Relaxed structures: I41/a SrZnF4(001) on P63/mmc MoS2(0001)

3 cells of SrZnF4(001) on 10 of MoS2(0001), with [100] along [1-100]; the film is strained by +1.3% and −2.5% in the plane and +0.8% along its normal. The learned potential PET-MAD placed the film on the substrate, for up to three pairs of terminations. DFT then relaxed up to 6 Å on each side of the interface, with the rest of the substrate held and the rest of the film rigid, and the same atoms of each slab alone.

The interface (84 F, 40 Mo, 80 S, 21 Sr and 21 Zn atoms), relaxed in r2SCAN+rVV10:
246
Lattice="0 5.4989 0 -15.8738 0 0 0 0 57.6" pbc="T T F"
S -14.288 0.918 7.029
S -11.113 0.918 7.029
S -7.938 0.918 7.029
S -4.763 0.918 7.029
S -1.589 0.918 7.029
S -12.7 3.667 7.029
S -9.525 3.667 7.029
S -6.351 3.667 7.029
S -3.176 3.667 7.029
S -0.001 3.667 7.029
Mo -12.701 1.833 8.584
Mo -9.527 1.833 8.584
Mo -6.352 1.833 8.584
Mo -3.177 1.833 8.584
Mo -0.002 1.833 8.584
Mo -14.289 4.583 8.584
Mo -11.114 4.583 8.584
Mo -7.939 4.583 8.584
Mo -4.764 4.583 8.584
Mo -1.59 4.583 8.584
S -14.289 0.918 10.14
S -11.114 0.918 10.14
S -7.939 0.918 10.14
S -4.764 0.918 10.14
S -1.589 0.918 10.14
S -12.701 3.668 10.14
S -9.526 3.668 10.14
S -6.352 3.668 10.14
S -3.177 3.668 10.14
S -0.002 3.668 10.14
S -12.699 1.833 13.19
S -9.524 1.833 13.19
S -6.349 1.833 13.19
S -3.175 1.833 13.19
S 0 1.833 13.19
S -14.287 4.582 13.19
S -11.112 4.582 13.19
S -7.937 4.582 13.19
S -4.762 4.582 13.19
S -1.587 4.582 13.19
Mo -14.287 0.916 14.745
Mo -11.112 0.916 14.745
Mo -7.937 0.916 14.745
Mo -4.762 0.916 14.745
Mo -1.587 0.916 14.745
Mo -12.699 3.666 14.745
Mo -9.524 3.666 14.745
Mo -6.349 3.666 14.745
Mo -3.175 3.666 14.745
Mo 0 3.666 14.745
S -12.699 1.833 16.301
S -9.524 1.833 16.301
S -6.349 1.833 16.301
S -3.175 1.833 16.301
S 0 1.833 16.301
S -14.287 4.582 16.301
S -11.112 4.582 16.301
S -7.937 4.582 16.301
S -4.762 4.582 16.301
S -1.587 4.582 16.301
S -14.287 0.916 19.391
S -11.112 0.916 19.391
S -7.937 0.916 19.391
S -4.762 0.916 19.391
S -1.587 0.916 19.391
S -12.699 3.666 19.391
S -9.524 3.666 19.391
S -6.349 3.666 19.391
S -3.175 3.666 19.391
S 0 3.666 19.391
Mo -12.699 1.833 20.946
Mo -9.524 1.833 20.946
Mo -6.349 1.833 20.946
Mo -3.175 1.833 20.946
Mo 0 1.833 20.946
Mo -14.287 4.582 20.946
Mo -11.112 4.582 20.946
Mo -7.937 4.582 20.946
Mo -4.762 4.582 20.946
Mo -1.587 4.582 20.946
S -14.287 0.916 22.502
S -11.112 0.916 22.502
S -7.937 0.916 22.502
S -4.762 0.916 22.502
S -1.587 0.916 22.502
S -12.699 3.666 22.502
S -9.524 3.666 22.502
S -6.349 3.666 22.502
S -3.175 3.666 22.502
S 0 3.666 22.502
S -15.866 1.843 25.538
S -12.686 1.839 25.549
S -6.345 1.837 25.546
S -3.172 1.84 25.542
S -14.273 4.591 25.538
S -4.756 4.582 25.545
S -1.585 4.591 25.543
S -9.519 1.848 25.558
S -11.102 4.59 25.56
S -7.934 4.593 25.554
Mo -14.28 0.923 27.096
Mo -11.105 0.925 27.111
Mo -7.929 0.928 27.107
Mo -4.756 0.916 27.098
Mo -1.581 0.928 27.092
Mo -15.864 3.68 27.088
Mo -12.697 3.671 27.105
Mo -9.516 3.679 27.117
Mo -6.343 3.67 27.1
Mo -3.169 3.669 27.104
S -3.171 1.83 28.647
S -15.869 1.855 28.643
S -14.283 4.593 28.645
S -12.698 1.831 28.657
S -9.516 1.849 28.663
S -6.333 1.835 28.657
S -11.117 4.587 28.669
S -7.919 4.602 28.66
S -4.756 4.579 28.655
S -1.574 4.598 28.65
F -15.13 0.509 31.245
F -7.743 2.959 31.217
F -13.274 3.257 31.25
F -9.622 0.258 31.292
F -4.694 0.628 31.258
F -2.687 3.264 31.269
Zn -8.865 1.773 32.135
Zn -14.195 1.877 32.133
Zn -3.643 1.902 32.147
Sr -11.545 4.617 32.139
Sr -6.307 4.62 32.147
Sr -0.965 4.632 32.154
F -10.321 2.704 32.971
F -12.81 0.942 33.093
F -2.254 0.952 33.092
F -15.578 2.806 33.102
F -4.978 2.865 33.158
F -7.589 0.846 33.26
F -7.615 3.665 34.044
F -15.531 0.025 34.081
F -4.966 0.032 34.07
F -12.845 3.725 34.072
F -2.254 3.747 34.09
F -10.286 5.464 34.103
Sr -11.533 1.879 35.012
Sr -6.247 1.885 35.04
Sr -0.965 1.881 35.023
Zn -14.181 4.631 35.107
Zn -8.873 4.644 35.106
Zn -3.62 4.637 35.095
F -13.28 0.524 36.068
F -7.976 0.496 36.112
F -2.712 0.525 36.066
F -15.084 3.242 36.071
F -9.781 3.23 36.051
F -4.506 3.26 36.091
F -10.63 0.517 36.917
F -5.338 0.517 36.917
F -0.047 0.517 36.917
F -12.444 3.255 36.916
F -7.153 3.255 36.916
F -1.862 3.255 36.916
Zn -11.535 4.635 37.894
Zn -6.244 4.635 37.894
Zn -0.953 4.635 37.894
Sr -14.181 1.885 37.975
Sr -8.89 1.885 37.975
Sr -3.599 1.885 37.975
F -12.864 0.027 38.953
F -7.573 0.027 38.953
F -2.282 0.027 38.953
F -15.504 3.738 38.956
F -10.213 3.738 38.956
F -4.922 3.738 38.956
F -15.505 0.989 39.862
F -10.214 0.989 39.862
F -4.922 0.989 39.862
F -12.865 2.776 39.864
F -7.574 2.776 39.864
F -2.282 2.776 39.864
Sr -14.182 4.636 40.843
Sr -8.891 4.636 40.843
Sr -3.6 4.636 40.843
Zn -11.536 1.885 40.923
Zn -6.245 1.885 40.923
Zn -0.954 1.885 40.923
F -12.442 0.504 41.9
F -7.151 0.504 41.9
F -1.859 0.504 41.9
F -10.63 3.265 41.899
F -5.338 3.265 41.899
F -0.047 3.265 41.899
F -15.09 0.506 42.738
F -9.799 0.506 42.738
F -4.507 0.506 42.738
F -13.275 3.266 42.739
F -7.984 3.266 42.739
F -2.693 3.266 42.739
Zn -14.181 1.886 43.715
Zn -8.89 1.886 43.715
Zn -3.599 1.886 43.715
Sr -11.536 4.634 43.796
Sr -6.245 4.634 43.796
Sr -0.953 4.634 43.796
F -12.859 0.988 44.778
F -7.567 0.988 44.778
F -2.276 0.988 44.778
F -15.51 2.777 44.775
F -10.219 2.777 44.775
F -4.928 2.777 44.775
F -15.534 0.023 45.71
F -10.243 0.023 45.71
F -4.952 0.023 45.71
F -12.835 3.745 45.706
F -7.543 3.745 45.706
F -2.252 3.745 45.706
Sr -11.539 1.885 46.68
Sr -6.247 1.885 46.68
Sr -0.956 1.885 46.68
Zn -14.182 4.636 46.741
Zn -8.891 4.636 46.741
Zn -3.599 4.636 46.741
F -13.307 0.547 47.688
F -8.016 0.547 47.688
F -2.724 0.547 47.688
F -15.048 3.214 47.682
F -9.757 3.214 47.682
F -4.465 3.214 47.682
F -10.618 0.52 48.623
F -5.327 0.52 48.623
F -0.035 0.52 48.623
F -12.45 3.252 48.624
F -7.159 3.252 48.624
F -1.868 3.252 48.624
Sr -14.185 1.889 49.608
Sr -8.894 1.889 49.608
Sr -3.602 1.889 49.608
Zn -11.54 4.64 49.625
Zn -6.249 4.64 49.625
Zn -0.958 4.64 49.625
F -12.779 0.217 50.558
F -7.487 0.217 50.558
F -2.196 0.217 50.558
F -15.581 3.572 50.552
F -10.289 3.572 50.552
F -4.998 3.572 50.552

The strained slab of I41/a SrZnF4(001) alone (84 F, 21 Sr and 21 Zn atoms), relaxed in r2SCAN+rVV10:
126
Lattice="0 5.4989 0 -15.8738 0 0 0 0 33.6" pbc="T T F"
F -15.208 0.587 7.103
F -9.913 0.584 7.104
F -4.62 0.582 7.104
F -13.153 3.199 7.105
F -7.859 3.195 7.105
F -2.568 3.196 7.105
Zn -14.179 1.892 7.99
Zn -8.887 1.89 7.991
Zn -3.596 1.891 7.991
Sr -11.534 4.641 8.094
Sr -6.242 4.641 8.094
Sr -0.952 4.641 8.094
F -12.833 0.961 9.023
F -7.543 0.957 9.026
F -2.25 0.96 9.026
F -15.524 2.825 9.024
F -10.232 2.826 9.025
F -4.942 2.824 9.024
F -15.53 0.029 10.012
F -10.239 0.028 10.013
F -4.948 0.026 10.014
F -12.826 3.758 10.012
F -7.537 3.755 10.011
F -2.246 3.757 10.012
Sr -11.534 1.892 10.947
Sr -6.242 1.891 10.947
Sr -0.951 1.892 10.947
Zn -14.179 4.642 11.043
Zn -8.887 4.641 11.043
Zn -3.596 4.641 11.045
F -13.278 0.531 12.006
F -7.986 0.53 12.006
F -2.695 0.531 12.006
F -15.076 3.252 12.009
F -9.786 3.251 12.008
F -4.494 3.251 12.008
F -10.625 0.521 12.856
F -5.333 0.521 12.856
F -0.042 0.521 12.856
F -12.439 3.259 12.855
F -7.148 3.259 12.855
F -1.857 3.259 12.855
Zn -11.53 4.639 13.832
Zn -6.239 4.639 13.832
Zn -0.948 4.639 13.832
Sr -14.177 1.889 13.913
Sr -8.885 1.889 13.913
Sr -3.594 1.889 13.913
F -12.86 0.031 14.892
F -7.568 0.031 14.892
F -2.277 0.031 14.892
F -15.499 3.742 14.895
F -10.208 3.742 14.895
F -4.917 3.742 14.895
F -15.5 0.993 15.801
F -10.209 0.993 15.801
F -4.918 0.993 15.801
F -12.86 2.78 15.803
F -7.569 2.78 15.803
F -2.277 2.78 15.803
Sr -14.177 4.64 16.781
Sr -8.886 4.64 16.781
Sr -3.595 4.64 16.781
Zn -11.531 1.889 16.862
Zn -6.24 1.889 16.862
Zn -0.949 1.889 16.862
F -12.437 0.508 17.839
F -7.146 0.508 17.839
F -1.854 0.508 17.839
F -10.625 3.269 17.838
F -5.333 3.269 17.838
F -0.042 3.269 17.838
F -15.085 0.51 18.676
F -9.794 0.51 18.676
F -4.502 0.51 18.676
F -13.27 3.27 18.677
F -7.979 3.27 18.677
F -2.688 3.27 18.677
Zn -14.176 1.89 19.654
Zn -8.885 1.89 19.654
Zn -3.594 1.89 19.654
Sr -11.531 4.638 19.735
Sr -6.24 4.638 19.735
Sr -0.948 4.638 19.735
F -12.854 0.992 20.716
F -7.562 0.992 20.716
F -2.271 0.992 20.716
F -15.505 2.781 20.713
F -10.214 2.781 20.713
F -4.923 2.781 20.713
F -15.529 0.027 21.648
F -10.238 0.027 21.648
F -4.947 0.027 21.648
F -12.83 3.749 21.644
F -7.538 3.749 21.644
F -2.247 3.749 21.644
Sr -11.534 1.89 22.619
Sr -6.242 1.89 22.619
Sr -0.951 1.89 22.619
Zn -14.177 4.64 22.68
Zn -8.886 4.64 22.68
Zn -3.595 4.64 22.68
F -13.302 0.551 23.626
F -8.011 0.551 23.626
F -2.72 0.551 23.626
F -15.043 3.218 23.62
F -9.752 3.218 23.62
F -4.46 3.218 23.62
F -10.613 0.524 24.562
F -5.322 0.524 24.562
F -0.03 0.524 24.562
F -12.445 3.256 24.563
F -7.154 3.256 24.563
F -1.863 3.256 24.563
Sr -14.18 1.893 25.547
Sr -8.889 1.893 25.547
Sr -3.597 1.893 25.547
Zn -11.535 4.644 25.563
Zn -6.244 4.644 25.563
Zn -0.953 4.644 25.563
F -12.774 0.221 26.497
F -7.483 0.221 26.497
F -2.191 0.221 26.497
F -15.576 3.576 26.49
F -10.284 3.576 26.49
F -4.993 3.576 26.49
